Relaxed structures from a DFT study of Ta on Al's site in InAl7N8 (Cm)

They can include metastable forms and reference structures, such as a clean host or a free molecule. Learned potentials proposed many of the starting structures, and made any amorphous part.

A periodic cell (Al27In4N32Ta, charge +2), relaxed in r2SCAN:
64
Lattice="-5.0701 6.3149 5.4776 5.0701 6.3149 -5.4776 -5.1002 6.3149 -5.4806" pbc="T T T"
Al 0.003 10.982 -8.235
N -0.744 9.475 -7.442
Al -2.616 9.401 -7.285
Ta -2.548 12.629 -7.315
N -0.59 12.63 -7.294
N -2.97 6.315 -5.479
N -3.171 9.472 -5.453
In -0.005 9.478 -5.489
N 2.104 9.487 -5.476
N -3.171 15.789 -5.452
Al -0.042 6.315 -5.445
N 1.914 6.316 -5.444
Al -5.121 9.469 -5.448
N -3.003 12.63 -5.44
Al -5.121 15.792 -5.448
Al 2.55 7.909 -4.594
N -0.67 7.788 -4.475
Al -2.547 7.884 -4.532
N -5.757 7.998 -4.473
N -5.751 10.924 -4.457
Al -2.549 11.003 -4.477
N -0.683 11.166 -4.469
N -5.751 14.338 -4.456
Al -2.549 14.259 -4.477
N -5.757 17.263 -4.472
Al -5.066 7.965 -2.759
N -3.176 4.723 -2.716
Al -0.085 4.725 -2.735
N 1.88 4.707 -2.734
N -3.175 7.907 -2.716
Al -0.085 7.906 -2.734
N 1.882 7.923 -2.732
Al -5.106 11.042 -2.713
N -3.194 11.031 -2.7
Al -0.028 11.076 -2.72
Al -5.106 14.219 -2.713
N -3.194 14.232 -2.7
N -0.683 6.315 -1.962
N -5.814 9.47 -1.964
N -0.731 12.63 -1.962
Al -2.506 3.159 -1.821
N -0.585 3.152 -1.814
Al -2.596 6.315 -1.829
Al -7.686 9.544 -1.808
Al -2.505 9.472 -1.821
N -0.585 9.479 -1.814
Al -7.585 12.63 -1.832
N -5.668 12.63 -1.814
Al -2.612 12.631 -1.827
N -3.13 6.316 0.029
In -0.079 6.316 0.032
In -5.074 9.468 -0.012
N -2.966 9.459 0.001
In -10.148 12.63 -0.022
Al -5.052 6.316 0.1
Al -2.52 11.037 0.883
Al -7.618 11.062 0.946
Al -2.533 4.728 0.965
N -5.753 7.78 1.008
Al -2.533 7.904 0.965
N -5.741 11.158 1.002
N -3.185 4.767 2.759
Al -5.099 7.87 2.758
N -3.185 7.865 2.759

A periodic cell (Al27In4N32Ta), relaxed in r2SCAN:
64
Lattice="-5.0701 6.3149 5.4776 5.0701 6.3149 -5.4776 -5.1002 6.3149 -5.4806" pbc="T T T"
Al -0.041 11.043 -8.187
Ta -2.722 12.632 -7.528
N -0.749 9.475 -7.437
Al -2.623 9.408 -7.276
Al -2.624 15.852 -7.276
N -0.562 12.63 -7.203
In -5.101 6.316 -5.47
N -2.997 6.315 -5.462
N 1.891 6.315 -5.465
In 0.018 9.463 -5.483
In -4.966 12.63 -5.527
Al -0.06 6.316 -5.442
Al -5.113 9.498 -5.433
N -3.163 9.487 -5.44
N 2.123 9.471 -5.45
Al -0.055 12.63 -5.364
Al -5.112 15.763 -5.433
N -3.163 15.774 -5.44
N -2.816 12.63 -5.315
N -0.708 7.789 -4.485
Al -2.58 7.893 -4.517
Al 2.582 7.872 -4.545
N -5.718 8.026 -4.466
N -5.736 10.976 -4.478
Al -2.494 11.029 -4.462
Al -2.493 14.232 -4.462
N -5.735 14.285 -4.478
N -5.717 17.234 -4.466
N -0.625 11.119 -4.42
N 1.771 4.604 -2.776
N 1.77 8.027 -2.777
N -3.197 4.712 -2.696
Al -0.149 4.716 -2.729
Al -5.112 7.903 -2.709
N -3.198 7.919 -2.696
Al -0.15 7.916 -2.73
Al -5.106 11.038 -2.729
N -3.195 11.022 -2.685
Al -0.005 11.067 -2.689
Al -5.106 14.223 -2.729
N -3.195 14.239 -2.686
N -0.77 6.316 -1.983
N -5.819 9.471 -1.959
N -0.727 12.63 -1.945
N -0.606 3.143 -1.79
Al -2.518 3.152 -1.797
Al -2.649 6.316 -1.793
Al -2.519 9.478 -1.797
N -0.607 9.489 -1.79
Al -7.58 12.63 -1.808
N -5.67 12.63 -1.814
Al -2.618 12.631 -1.831
In -5.052 9.482 -0.006
N -2.946 9.475 0.028
N -3.161 6.316 0.057
Al -2.487 11.074 0.932
Al -2.52 4.75 0.962
Al -2.519 7.88 0.962
Al -7.649 11.053 0.961
N -5.777 11.158 0.993
N -5.694 7.826 1.058
N -3.163 4.777 2.783
Al -5.074 7.878 2.789
N -3.163 7.854 2.782

A periodic cell (Al27In4N32Ta, atomic moments summing to 1.4 μB), relaxed in r2SCAN:
64
Lattice="-5.0701 6.3149 5.4776 5.0701 6.3149 -5.4776 -5.1002 6.3149 -5.4806" pbc="T T T"
In -0.035 12.631 -10.95
Al -0.036 11.044 -8.179
N -0.749 9.477 -7.432
Ta -2.661 12.63 -7.409
Al -2.631 9.423 -7.302
Al -2.631 15.838 -7.303
N -0.483 12.63 -7.205
N -2.999 6.315 -5.47
In 0 9.476 -5.479
N 2.105 9.501 -5.478
In -5.051 12.63 -5.463
Al -0.047 6.315 -5.435
N 1.912 6.316 -5.439
Al -5.119 9.482 -5.429
N -3.17 9.486 -5.447
Al -5.119 15.779 -5.429
N -3.17 15.774 -5.447
N -2.924 12.63 -5.297
Al 2.552 7.924 -4.56
N -0.705 7.789 -4.487
Al -2.573 7.891 -4.529
N -5.744 8.012 -4.455
N -5.747 10.947 -4.457
Al -2.519 11.025 -4.458
Al -2.519 14.235 -4.458
N -5.747 14.313 -4.457
N -5.744 17.249 -4.455
N -0.646 11.143 -4.426
N 1.789 4.587 -2.825
N 1.789 8.045 -2.825
N -3.178 4.72 -2.711
Al -0.099 4.705 -2.744
Al -5.106 7.902 -2.702
N -3.178 7.911 -2.711
Al -0.099 7.926 -2.744
Al -5.107 11.032 -2.713
N -3.196 11.022 -2.677
Al -0.013 11.071 -2.691
Al -5.107 14.229 -2.712
N -3.196 14.238 -2.677
N -0.686 6.315 -1.963
N -5.819 9.469 -1.954
N -0.73 12.63 -1.943
N -0.604 3.144 -1.79
Al -2.514 3.164 -1.812
Al -2.608 6.316 -1.808
Al -2.514 9.467 -1.812
N -0.604 9.487 -1.79
Al -7.583 12.63 -1.812
N -5.666 12.63 -1.81
Al -2.617 12.63 -1.813
N -2.965 9.445 0
In -5.07 9.471 -0.002
Al -5.08 6.315 0.102
N -3.13 6.316 0.05
Al -2.518 11.022 0.918
Al -7.643 11.055 0.949
Al -2.524 4.746 0.967
Al -2.524 7.886 0.967
N -5.775 11.157 0.991
N -5.716 7.803 1.051
N -3.172 4.782 2.776
N -3.172 7.85 2.777
Al -5.083 7.874 2.787

A periodic cell (Al27In4N32Ta, charge -2), relaxed in r2SCAN:
64
Lattice="-5.0701 6.3149 5.4776 5.0701 6.3149 -5.4776 -5.1002 6.3149 -5.4806" pbc="T T T"
Al -0.073 11.022 -8.207
N -0.745 9.455 -7.44
Al -2.619 9.464 -7.316
N -0.439 12.63 -7.309
Al -2.619 15.797 -7.317
Ta -2.906 12.63 -7.075
In -5.08 6.315 -5.466
N 1.942 6.316 -5.454
In 0.019 9.452 -5.494
N 2.12 9.507 -5.489
N -2.971 6.315 -5.448
Al -0.021 6.315 -5.405
N -3.135 9.474 -5.442
Al -5.096 9.561 -5.437
Al -0.157 12.631 -5.414
Al -5.096 15.7 -5.438
N -3.135 15.787 -5.442
N -2.589 12.63 -5.214
Al 2.567 7.933 -4.568
N -0.656 7.791 -4.463
Al -2.527 7.885 -4.495
N -5.734 8.039 -4.499
N -5.734 17.221 -4.5
N -5.796 10.988 -4.441
Al -2.482 10.987 -4.437
N -0.601 11.093 -4.402
N -5.796 14.273 -4.441
Al -2.482 14.274 -4.438
N 1.865 4.627 -2.851
N 1.865 8.004 -2.85
N -3.25 4.65 -2.742
Al -0.05 4.782 -2.651
Al -0.05 7.848 -2.651
Al -5.144 7.924 -2.728
N -3.25 7.981 -2.742
N -3.193 11.027 -2.675
Al -5.112 11.053 -2.731
Al 0.01 11.051 -2.677
Al -5.112 14.208 -2.731
N -3.193 14.234 -2.675
N -1.033 6.315 -2.162
N -5.815 9.491 -1.962
N -0.711 12.63 -1.951
Al -2.829 6.315 -1.856
Al -2.506 3.175 -1.82
N -0.596 3.153 -1.787
Al -2.506 9.455 -1.821
N -0.596 9.478 -1.788
Al -7.567 12.631 -1.793
N -5.651 12.631 -1.782
Al -2.6 12.631 -1.824
In -0.033 6.316 -0.198
N -2.95 9.439 -0.012
In -5.051 9.493 -0.016
N -3.218 6.315 0.06
Al -2.503 11.012 0.909
Al -2.56 4.763 0.971
Al -2.56 7.868 0.971
Al -7.597 11.06 0.983
N -5.727 11.155 1.014
N -5.671 7.853 1.076
N -3.162 4.779 2.81
Al -5.06 7.895 2.801
N -3.162 7.853 2.81

A periodic cell (Al27In4N32Ta, charge -2, atomic moments summing to 1.2 μB), relaxed in r2SCAN:
64
Lattice="-5.0701 6.3149 5.4776 5.0701 6.3149 -5.4776 -5.1002 6.3149 -5.4806" pbc="T T T"
Al -0.084 11.01 -8.208
N -0.735 9.439 -7.428
Al -2.608 9.422 -7.302
Ta -2.898 12.63 -7.254
N -0.474 12.63 -7.318
Al -2.607 15.839 -7.302
In -5.082 6.315 -5.458
In 0.031 9.441 -5.48
N 2.131 9.513 -5.489
N -2.973 6.315 -5.443
Al -0.018 6.315 -5.404
N 1.945 6.316 -5.437
Al -5.101 9.55 -5.44
N -3.141 9.477 -5.44
Al -0.26 12.63 -5.386
Al -5.1 15.711 -5.44
N -3.141 15.784 -5.44
N -2.51 12.63 -5.295
Al 2.57 7.947 -4.566
N -0.662 7.779 -4.457
Al -2.536 7.887 -4.484
N -5.738 8.044 -4.499
N -5.768 11.01 -4.462
Al -2.481 11.012 -4.452
Al -2.481 14.248 -4.451
N -5.768 14.251 -4.462
N -5.737 17.217 -4.499
N -0.605 11.063 -4.384
N 1.888 4.561 -2.835
N 1.888 8.07 -2.834
N -3.273 4.646 -2.74
Al -0.053 4.852 -2.658
Al -0.053 7.779 -2.658
Al -5.154 7.936 -2.731
N -3.273 7.985 -2.74
N -3.182 11.032 -2.676
Al 0.015 11.038 -2.669
Al -5.098 11.059 -2.733
Al -5.098 14.202 -2.733
N -3.182 14.229 -2.676
N -1.117 6.316 -2.083
N -5.805 9.506 -1.951
N -0.703 12.63 -1.946
Al -2.497 3.185 -1.825
N -0.586 3.178 -1.786
Al -2.901 6.316 -1.824
Al -2.497 9.447 -1.825
N -0.585 9.453 -1.786
Al -7.563 12.63 -1.789
N -5.645 12.63 -1.782
Al -2.591 12.63 -1.818
In 0.02 6.316 -0.215
N -2.939 9.433 -0.012
In -5.039 9.504 -0.002
N -3.274 6.315 0.08
Al -2.5 11 0.912
Al -2.558 4.781 0.961
Al -2.558 7.85 0.961
Al -7.606 11.059 0.994
N -5.732 11.167 1.02
N -5.675 7.883 1.094
N -3.153 4.792 2.805
N -3.153 7.839 2.805
Al -5.055 7.908 2.809

A periodic cell (Al27In4N32Ta, charge -4), relaxed in r2SCAN:
64
Lattice="-5.0701 6.3149 5.4776 5.0701 6.3149 -5.4776 -5.1002 6.3149 -5.4806" pbc="T T T"
Al -0.098 11.012 -8.184
N -0.712 9.41 -7.468
N -0.401 12.648 -7.313
Al -2.635 15.758 -7.34
Al -2.598 9.756 -7.182
Ta -2.704 12.461 -6.959
In 5.063 6.313 -5.477
In -0.016 9.42 -5.506
N 2.089 9.496 -5.509
N -3.168 15.798 -5.458
Al -0.027 6.298 -5.446
N -3.222 9.259 -5.377
Al -5.111 9.53 -5.435
Al -0.239 12.64 -5.363
Al -5.127 15.69 -5.448
N -2.317 12.758 -5.148
Al -2.518 10.952 -4.717
Al 2.523 7.915 -4.582
N -0.664 7.738 -4.468
Al -2.539 7.801 -4.485
N -5.785 8.009 -4.498
N -5.796 14.246 -4.474
N -5.758 17.219 -4.496
N -5.851 10.952 -4.446
N -0.586 11.041 -4.393
Al -2.425 14.368 -4.428
N 1.736 4.634 -3.011
N 1.848 8.003 -2.887
N -3.257 4.655 -2.753
Al -5.115 11.034 -2.77
N -3.196 11.014 -2.782
Al -5.122 14.186 -2.763
Al -0.092 4.766 -2.725
Al -0.006 7.791 -2.663
Al -5.141 7.917 -2.748
N -3.243 7.93 -2.732
Al 0.008 11.03 -2.686
N -3.196 14.244 -2.704
N -1.015 6.283 -2.116
N -5.818 9.477 -1.976
N -0.7 12.635 -1.979
Al -2.497 9.453 -1.9
Al -2.595 12.612 -1.924
Al -2.526 3.174 -1.823
N -0.625 3.16 -1.788
Al -2.826 6.299 -1.816
N -0.587 9.447 -1.805
N -5.658 12.609 -1.812
Al -7.582 12.655 -1.811
In 0.053 6.261 -0.194
N -2.92 9.436 -0.081
In -5.009 9.525 -0.051
N -3.142 12.627 -0.065
N -8.076 12.583 0.009
N -3.249 6.317 0.077
Al -2.53 11.022 0.848
Al -2.6 4.756 0.963
Al -2.567 7.875 0.98
Al -7.644 11.043 0.951
N -5.79 11.154 0.958
N -5.594 7.947 1.111
N -3.167 4.772 2.814
Al -4.995 7.932 2.824
N -3.124 7.895 2.822

A periodic cell (Al27In4N32Ta, charge -3, atomic moments summing to 0.6 μB), relaxed in r2SCAN:
64
Lattice="-5.0701 6.3149 5.4776 5.0701 6.3149 -5.4776 -5.1002 6.3149 -5.4806" pbc="T T T"
Al -0.09 11.003 -8.219
N -0.73 9.441 -7.413
Al -2.604 9.428 -7.309
N -0.436 12.63 -7.341
Al -2.603 15.833 -7.309
Ta -2.975 12.63 -7.221
In -5.075 6.315 -5.462
N 1.957 6.316 -5.451
In 0.029 9.432 -5.463
N 2.124 9.521 -5.507
Al -5.089 9.585 -5.454
Al -5.089 15.675 -5.454
N -2.968 6.316 -5.438
Al -0.007 6.315 -5.378
N -3.128 9.468 -5.44
Al -0.3 12.63 -5.403
N -3.128 15.793 -5.44
N -2.446 12.63 -5.302
Al 2.587 7.958 -4.586
Al -2.523 7.883 -4.477
N -5.721 8.053 -4.52
Al -2.485 11.006 -4.464
Al -2.485 14.254 -4.465
N -5.721 17.208 -4.52
N -0.654 7.774 -4.433
N -5.802 10.992 -4.424
N -0.605 11.059 -4.38
N -5.802 14.269 -4.424
N 1.919 4.531 -2.88
N 1.919 8.1 -2.881
N -3.28 4.638 -2.75
N -3.28 7.993 -2.75
Al -5.16 7.942 -2.741
N -3.188 11.034 -2.687
Al 0.012 11.036 -2.667
Al -5.106 11.057 -2.721
Al -5.106 14.204 -2.721
N -3.188 14.227 -2.687
Al -0.011 4.87 -2.612
Al -0.011 7.761 -2.612
N -1.154 6.315 -2.083
N -5.8 9.505 -1.936
N -0.705 12.63 -1.949
Al -2.494 3.19 -1.837
N -0.59 3.17 -1.793
Al -2.935 6.315 -1.818
Al -2.494 9.441 -1.837
N -0.59 9.461 -1.793
Al -7.562 12.63 -1.782
N -5.643 12.63 -1.763
Al -2.592 12.63 -1.829
In -0.027 6.316 -0.21
N -2.946 9.425 -0.03
In -5.041 9.514 0.014
N -3.298 6.316 0.089
Al -2.483 10.988 0.892
Al -2.572 4.784 0.963
Al -2.572 7.848 0.963
Al -7.593 11.062 1
N -5.724 11.172 1.045
N -5.676 7.887 1.097
N -3.159 4.796 2.814
N -3.159 7.835 2.814
Al -5.058 7.91 2.81

A periodic cell (Al27In4N32Ta, charge -3, atomic moments summing to 1.7 μB), relaxed in r2SCAN:
64
Lattice="-5.0701 6.3149 5.4776 5.0701 6.3149 -5.4776 -5.1002 6.3149 -5.4806" pbc="T T T"
In -0.035 12.63 -10.926
Al -0.073 11.008 -8.204
N -0.731 9.438 -7.415
Ta -2.847 12.63 -7.365
Al -2.609 9.4 -7.286
N -0.373 12.63 -7.309
In 0.055 9.427 -5.466
N 2.144 9.482 -5.482
N -2.993 6.315 -5.437
Al -0.026 6.315 -5.408
Al -5.115 9.547 -5.439
N -3.15 9.47 -5.435
Al -0.289 12.63 -5.382
Al -5.115 15.714 -5.439
N -3.15 15.791 -5.435
N -2.393 12.63 -5.348
N -0.683 7.774 -4.463
Al -2.549 7.89 -4.482
Al 2.562 7.875 -4.506
N -5.733 8.048 -4.49
N -5.776 11.004 -4.458
Al -2.468 11.017 -4.485
Al -2.468 14.244 -4.485
N -5.776 14.257 -4.458
N -5.733 17.213 -4.49
N -0.592 11.045 -4.376
N 1.835 4.452 -2.833
N 1.835 8.179 -2.833
N -3.26 4.636 -2.733
Al -0.053 4.855 -2.667
Al -0.053 7.776 -2.667
Al -5.143 7.938 -2.726
N -3.26 7.995 -2.733
N -3.186 11.036 -2.711
Al 0.019 11.032 -2.664
Al -5.102 11.059 -2.737
Al -5.102 14.202 -2.737
N -3.186 14.225 -2.711
N -1.126 6.315 -2.06
N -5.801 9.508 -1.938
N -0.706 12.63 -1.947
Al -2.498 3.169 -1.82
N -0.596 3.173 -1.781
Al -2.919 6.316 -1.803
Al -7.679 9.546 -1.809
Al -2.498 9.463 -1.82
N -0.597 9.458 -1.781
Al -7.572 12.63 -1.783
N -5.659 12.63 -1.788
Al -2.598 12.63 -1.85
In 0.034 6.315 -0.213
In -5.016 9.519 0.012
N -2.926 9.464 -0.004
N -3.161 12.63 -0.03
N -3.277 6.316 0.099
Al -2.562 4.772 0.962
Al -2.562 7.859 0.962
Al -7.619 11.056 0.996
Al -2.508 11.071 0.972
N -5.753 11.172 1.014
N -5.662 7.901 1.101
N -3.152 4.805 2.814
N -3.152 7.826 2.814
Al -5.051 7.914 2.813

A periodic cell (Al27In4N32Ta, charge -1, atomic moments summing to 0.7 μB), relaxed in r2SCAN:
64
Lattice="-5.0701 6.3149 5.4776 5.0701 6.3149 -5.4776 -5.1002 6.3149 -5.4806" pbc="T T T"
Al -0.051 11.02 -8.21
N -0.747 9.462 -7.448
Al -2.62 9.443 -7.303
N -0.473 12.631 -7.312
Al -2.62 15.819 -7.303
Ta -2.801 12.631 -7.14
In -5.086 6.316 -5.466
N -2.979 6.316 -5.454
In 0.03 9.456 -5.509
N 2.127 9.498 -5.475
Al -0.028 6.316 -5.43
N 1.933 6.316 -5.449
Al -5.11 9.535 -5.43
N -3.147 9.488 -5.441
Al -0.185 12.631 -5.389
Al -5.11 15.727 -5.43
N -3.147 15.774 -5.441
N -2.482 12.631 -5.238
Al 2.558 7.923 -4.563
N -0.666 7.794 -4.491
Al -2.54 7.889 -4.51
N -5.745 8.03 -4.485
N -5.771 10.995 -4.464
N -5.771 14.267 -4.464
N -5.745 17.233 -4.485
Al -2.461 10.988 -4.425
N -0.585 11.071 -4.394
Al -2.461 14.274 -4.426
N 1.853 4.654 -2.806
N 1.853 7.979 -2.806
N -3.229 4.665 -2.735
Al -0.095 4.77 -2.705
Al -5.121 7.927 -2.732
Al -0.095 7.863 -2.705
N -3.229 7.967 -2.736
N -3.188 11.025 -2.674
Al -5.107 11.053 -2.737
Al 0.019 11.051 -2.675
Al -5.107 14.209 -2.737
N -3.188 14.237 -2.674
N -0.982 6.316 -2.137
N -5.817 9.486 -1.97
N -0.708 12.631 -1.95
Al -2.501 3.174 -1.811
N -0.586 3.165 -1.787
Al -2.784 6.316 -1.84
Al -2.502 9.459 -1.811
N -0.586 9.468 -1.787
Al -7.565 12.631 -1.8
N -5.652 12.631 -1.798
Al -2.599 12.631 -1.823
In 0.005 6.316 -0.174
N -2.943 9.449 0.002
In -5.04 9.491 -0.031
N -3.224 6.316 0.05
Al -2.513 11.024 0.915
Al -2.552 4.772 0.959
Al -2.552 7.86 0.959
Al -7.609 11.057 0.968
N -5.735 11.153 0.987
N -5.655 7.876 1.083
N -3.152 4.777 2.8
Al -5.051 7.896 2.802
N -3.153 7.855 2.8

A periodic cell (Al27In4N32Ta, charge -1, atomic moments summing to 1.9 μB), relaxed in r2SCAN:
64
Lattice="-5.0701 6.3149 5.4776 5.0701 6.3149 -5.4776 -5.1002 6.3149 -5.4806" pbc="T T T"
Al -0.054 11.031 -8.197
N -0.727 9.459 -7.429
Al -2.604 9.415 -7.309
Ta -2.857 12.631 -7.273
N -0.497 12.631 -7.279
In -5.079 6.316 -5.475
N -2.971 6.316 -5.459
In 0.017 9.465 -5.476
N 2.124 9.516 -5.492
Al -0.022 6.316 -5.417
N 1.94 6.316 -5.43
Al -5.102 9.506 -5.443
N -3.146 9.479 -5.446
Al -0.062 12.631 -5.419
Al -5.102 15.756 -5.443
N -3.145 15.783 -5.446
N -2.918 12.631 -5.219
Al 2.567 7.948 -4.57
N -0.667 7.785 -4.464
Al -2.538 7.891 -4.509
N -5.737 8.022 -4.48
N -5.742 10.967 -4.458
N -5.743 14.295 -4.458
N -5.737 17.24 -4.48
Al -2.516 11.021 -4.442
N -0.641 11.137 -4.436
Al -2.517 14.241 -4.441
N 1.877 4.551 -2.841
N 1.877 8.082 -2.841
N -3.225 4.687 -2.735
Al -0.023 4.792 -2.695
Al -0.023 7.84 -2.695
Al -5.124 7.916 -2.72
N -3.224 7.945 -2.735
Al -5.088 11.044 -2.719
N -3.177 11.018 -2.659
Al 0.002 11.061 -2.701
Al -5.088 14.218 -2.719
N -3.177 14.244 -2.658
N -0.932 6.316 -2.018
N -5.797 9.488 -1.952
N -0.71 12.631 -1.952
Al -2.491 3.186 -1.823
N -0.579 3.163 -1.803
Al -2.764 6.316 -1.829
Al -2.491 9.446 -1.824
Al -7.673 9.532 -1.832
N -0.578 9.469 -1.803
Al -7.567 12.631 -1.807
N -5.646 12.631 -1.797
Al -2.595 12.631 -1.811
In 0.013 6.316 -0.098
N -2.946 9.431 -0.015
In -5.053 9.482 0.001
N -3.178 6.316 0.063
Al -2.503 10.999 0.907
Al -2.523 4.759 0.962
N -5.712 7.81 1.042
Al -2.523 7.873 0.962
Al -7.608 11.056 0.969
N -5.736 11.162 1.013
N -3.157 4.792 2.781
N -3.157 7.84 2.781
Al -5.068 7.886 2.777

A periodic cell (Al27In4N32Ta, charge +1, atomic moments summing to 0.7 μB), relaxed in r2SCAN:
64
Lattice="-5.0701 6.3149 5.4776 5.0701 6.3149 -5.4776 -5.1002 6.3149 -5.4806" pbc="T T T"
Al -0.009 11.008 -8.209
N -0.745 9.475 -7.44
Al -2.626 9.423 -7.309
Ta -2.578 12.63 -7.298
N -0.513 12.63 -7.261
Al -2.626 15.838 -7.308
N -2.986 6.316 -5.482
N -3.172 9.479 -5.458
In -0.005 9.478 -5.488
N 2.102 9.496 -5.486
N -3.171 15.782 -5.458
Al -0.042 6.316 -5.445
N 1.916 6.316 -5.449
Al -5.122 9.472 -5.443
N -2.986 12.631 -5.351
Al -5.122 15.788 -5.443
Al 2.544 7.922 -4.583
N -0.684 7.789 -4.486
Al -2.555 7.888 -4.541
N -5.755 8.001 -4.464
N -5.75 10.934 -4.46
Al -2.54 11.006 -4.467
N -0.668 11.159 -4.456
N -5.75 14.327 -4.461
Al -2.54 14.255 -4.467
N -5.755 17.26 -4.464
N 1.842 4.658 -2.797
N 1.842 7.973 -2.797
N -3.171 4.72 -2.725
Al -0.076 4.719 -2.746
Al -5.08 7.938 -2.731
N -3.172 7.911 -2.725
Al -0.076 7.913 -2.746
Al -5.106 11.036 -2.716
N -3.194 11.024 -2.689
Al -0.02 11.074 -2.712
Al -5.106 14.225 -2.716
N -3.194 14.237 -2.689
N -0.68 6.315 -1.966
N -5.815 9.47 -1.963
N -0.729 12.63 -1.958
N -0.59 3.15 -1.81
Al -2.504 3.166 -1.823
Al -2.6 6.316 -1.831
Al -2.504 9.465 -1.823
N -0.59 9.481 -1.809
Al -7.586 12.63 -1.828
N -5.667 12.63 -1.819
Al -2.612 12.63 -1.824
N -3.128 6.316 0.031
In -0.038 6.315 0.02
N -2.968 9.45 -0.009
In -5.075 9.467 -0.011
Al -5.059 6.315 0.088
Al -2.525 11.024 0.893
Al -7.625 11.059 0.937
Al -2.53 4.734 0.96
N -5.738 7.787 1.022
Al -2.529 7.897 0.96
N -5.754 11.157 0.991
N -3.178 4.772 2.76
Al -5.09 7.872 2.765
N -3.178 7.859 2.76
In -5.06 6.316 5.466

A periodic cell (Al27In4N32Ta, charge +2), relaxed in r2SCAN:
64
Lattice="-5.0701 6.3149 5.4776 5.0701 6.3149 -5.4776 -5.1002 6.3149 -5.4806" pbc="T T T"
Al -0.037 11.035 -8.198
Al -2.617 9.491 -7.376
N -0.739 9.468 -7.439
Al -2.52 12.625 -7.3
N -0.598 12.623 -7.286
Al -2.625 15.79 -7.298
N 1.938 6.32 -5.451
N -3.187 9.526 -5.488
In 0.041 9.515 -5.521
N 2.141 9.462 -5.467
In -5.09 12.636 -5.483
N -2.982 12.641 -5.477
N -3.173 15.78 -5.452
Al -0.039 12.636 -5.431
Al -5.118 15.774 -5.429
N -0.687 7.793 -4.468
Ta -2.614 7.903 -4.521
Al 2.563 7.892 -4.513
N -5.693 8.003 -4.466
N -5.756 10.95 -4.463
Al -2.536 11.117 -4.502
N -0.668 11.15 -4.468
Al -2.551 14.208 -4.523
N -5.765 14.314 -4.462
N -5.758 17.24 -4.457
N -3.191 4.715 -2.706
Al -0.023 4.762 -2.729
N 1.888 4.769 -2.72
Al -5.168 7.905 -2.682
Al 0.01 7.883 -2.674
N 1.907 7.877 -2.717
Al -5.105 11.03 -2.723
N -3.189 11.029 -2.713
Al -0.013 11.063 -2.729
Al -5.104 14.224 -2.728
N -3.194 14.226 -2.716
N -3.204 7.906 -2.648
N -0.728 6.324 -1.968
N -5.81 9.479 -1.954
N -0.723 12.627 -1.988
Al -7.578 12.617 -1.888
Al -2.499 3.142 -1.836
N -0.582 3.163 -1.828
Al -2.599 6.261 -1.768
Al -2.484 9.526 -1.771
N -0.58 9.473 -1.809
N -5.669 12.629 -1.807
Al -2.612 12.64 -1.839
Al -0.094 3.188 0.012
N -3.159 6.305 0.047
In -5.08 9.472 0.001
N -2.97 9.474 0.026
N -8.074 12.588 -0.013
Al -5.06 12.596 0.008
In -0.077 12.589 -0.032
Al -2.53 4.735 0.969
N -5.746 7.785 1.013
Al -2.538 7.89 0.957
Al -7.617 10.987 0.978
Al -2.538 11.047 0.965
N -5.751 11.183 1.006
Al -5.09 7.879 2.747
N -3.174 4.746 2.767
N -3.175 7.874 2.773

A periodic cell (Al27In4N32Ta), relaxed in r2SCAN:
64
Lattice="-5.0701 6.3149 5.4776 5.0701 6.3149 -5.4776 -5.1002 6.3149 -5.4806" pbc="T T T"
Al -0.041 11.037 -8.187
Al -2.633 9.491 -7.367
N -0.745 9.469 -7.417
Al -2.543 12.613 -7.277
N -0.63 12.611 -7.264
Al -2.65 15.792 -7.281
N -3.323 9.594 -5.555
In -4.972 6.349 -5.452
N 1.904 6.31 -5.452
N 2.077 9.468 -5.47
In -5.082 12.631 -5.466
In -0.05 9.445 -5.431
N -2.976 12.613 -5.443
Al -0.032 12.632 -5.427
Al -5.104 15.8 -5.416
N -3.164 15.765 -5.427
N -0.652 7.686 -4.474
Al 2.496 7.879 -4.518
N -5.799 10.958 -4.46
Al -2.508 11.044 -4.472
Al -2.54 14.197 -4.512
N -5.746 14.327 -4.456
N -5.73 17.291 -4.461
N -5.798 8.028 -4.444
Ta -2.741 8.105 -4.391
N -0.636 11.18 -4.445
N -3.194 4.723 -2.713
Al -0.02 4.752 -2.72
N 1.894 4.767 -2.729
Al -5.232 7.898 -2.674
Al -0.023 7.878 -2.71
N 1.891 7.866 -2.692
Al -5.111 11.029 -2.729
N -3.202 11.056 -2.692
Al -0.004 11.081 -2.696
Al -5.093 14.226 -2.718
N -3.184 14.228 -2.71
N -3.311 7.898 -2.528
N -0.735 6.314 -1.943
N -5.835 9.489 -1.937
Al -7.541 12.608 -1.869
N -5.638 12.626 -1.854
N -0.703 12.637 -1.913
Al -2.537 3.154 -1.83
N -0.626 3.162 -1.833
Al -2.614 6.27 -1.765
Al -2.441 9.519 -1.832
N -0.532 9.482 -1.783
Al -2.603 12.645 -1.803
N -7.887 12.532 -0.057
Al -0.167 3.187 0.008
In -5.028 9.439 -0.013
N -2.922 9.484 0.007
Al -5.128 12.558 0.007
N -3.158 6.313 0.055
Al -2.514 11.074 0.943
Al -2.569 4.729 0.97
N -5.734 7.777 1.021
Al -2.519 7.901 0.953
Al -7.567 11.003 0.956
N -5.701 11.1 1.022
N -3.176 4.747 2.767
Al -5.095 7.874 2.765
N -3.171 7.875 2.763
